Relaxed structures: In0.3125Ga0.6875As/In0.4375Al0.5625As0.125P0.875 on In0.125Ga0.875As(001)

Each layer is strained to the substrate's lattice, and an alloy is one quasirandom cell.

Bulk In0.4375Al0.5625As0.125P0.875, strained in its (001) plane (9 Al, 2 As, 7 In and 14 P atoms), relaxed in r2SCAN+rVV10:
32
Lattice="8.0681 0 0 0 8.0681 0 0 0 11.241" pbc="T T T"
Al 7.987 4.072 0.602
In 8.029 8.033 0.648
Al 4.104 4.112 0.65
In 4.067 7.986 0.687
As 2.012 4.044 1.911
P 6.046 4.162 2.032
P 2.005 8.066 2.122
P 6.059 7.963 2.235
In 6.031 2.077 3.542
In 2.041 2.042 3.58
In 2.032 6.03 3.59
Al 6.041 6.01 3.55
P 7.952 5.937 4.933
P 8.062 2.12 5.047
P 4.156 6.041 5.022
P 4.046 2.018 5.138
Al 4.068 4.062 6.372
Al 8.038 4.07 6.365
Al 4.075 8.032 6.393
In 8.031 8.024 6.376
P 2.014 4.155 7.608
P 6.058 4.04 7.719
P 2.112 7.954 7.742
P 5.96 8.058 7.85
In 1.994 2.065 9.072
Al 6.076 2.052 9.065
Al 2.03 6.004 9.093
Al 6.038 6.01 9.094
P 4.04 5.945 10.406
P 8.06 5.962 10.385
As 4.15 2.11 10.529
P 7.95 2.106 10.499

A superlattice of the two layers (12 Al, 27 As, 15 Ga, 21 In and 21 P atoms), relaxed in r2SCAN:
96
Lattice="8.0681 0 0 0 8.0681 0 0 0 34.4701" pbc="T T T"
Ga 4.028 4.077 0.836
In 0.004 8.034 0.802
In 4.029 8.039 0.796
In 0.014 4.064 0.851
As 5.956 4.124 2.308
As 2.114 4.052 2.383
As 6.05 7.981 2.379
As 2.018 8.061 2.44
Ga 2.036 2.032 3.805
In 6.036 2.037 3.822
Ga 2.033 6.044 3.818
Ga 6.035 6.036 3.788
As 8.048 6.036 5.186
As 4.054 6.051 5.209
As 0.095 2.026 5.294
As 3.939 2.016 5.32
Ga 4.035 4.067 6.638
Ga 8.065 4.064 6.636
Ga 4.035 8.033 6.637
Ga 8.065 8.032 6.635
As 6.048 4.032 8.047
As 2.017 4.135 7.987
As 2.028 7.965 8
As 6.034 0.001 8.06
In 2.039 2.024 9.474
Ga 6.029 2.026 9.475
Ga 2.033 6.04 9.459
Ga 6.033 6.042 9.464
As 0.015 6.06 10.798
As 7.972 1.996 10.912
As 4.016 5.979 10.887
As 4.127 2.1 11.005
In 0.013 4.066 12.432
Ga 4.034 4.078 12.426
In 0.019 8.023 12.481
In 4.022 8.036 12.481
As 5.96 4.148 13.892
As 2.115 4.027 13.962
As 6.056 7.949 14.048
As 2.02 0.012 14.138
In 6.04 2.059 15.413
Ga 2.035 5.999 15.43
Ga 6.036 5.999 15.448
Ga 2.041 2.074 15.475
As -0.001 5.933 16.811
As 4.037 5.959 16.838
As 0.072 2.124 16.922
As 3.973 2.095 16.952
Al 4.082 4.064 18.349
Al 8.023 4.065 18.371
In 4.036 8.024 18.408
In 8.067 8.027 18.365
As 2.035 4.061 19.664
P 6.035 4.133 19.717
P 6.061 7.975 19.909
P 2.008 8.058 19.874
In 6.033 2.067 21.243
Al 6.032 6.01 21.213
In 2.045 2.046 21.298
In 2.047 6.034 21.331
P 7.936 5.933 22.606
P 8.058 2.12 22.741
P 4.178 6.043 22.718
P 4.054 2.017 22.835
Al 8.031 4.072 24.038
In 8.026 8.017 24.044
Al 4.074 4.062 24.053
Al 4.08 8.033 24.072
P 2.011 4.157 25.264
P 6.061 4.042 25.385
P 2.11 7.953 25.398
P 5.96 8.059 25.514
In 1.992 2.066 26.72
Al 6.078 2.052 26.708
Al 2.027 6.006 26.739
Al 6.04 6.013 26.74
P 4.041 5.941 28.033
P 8.057 5.974 28.019
P 7.945 2.097 28.134
As 4.155 2.117 28.159
Al 7.976 4.074 29.443
Al 4.11 4.116 29.516
In 4.067 7.986 29.528
In 8.015 8.034 29.536
As 1.996 4.041 30.726
P 6.06 4.173 30.884
P 2.02 0.009 30.961
P 6.027 7.957 31.108
In 2.041 2.062 32.4
In 6.026 2.09 32.379
In 2.02 6.022 32.384
Al 6.038 6.001 32.419
P 4.108 5.934 33.828
P 7.979 6.026 33.755
P 8.065 2.036 33.85
P 4.036 2.143 33.946
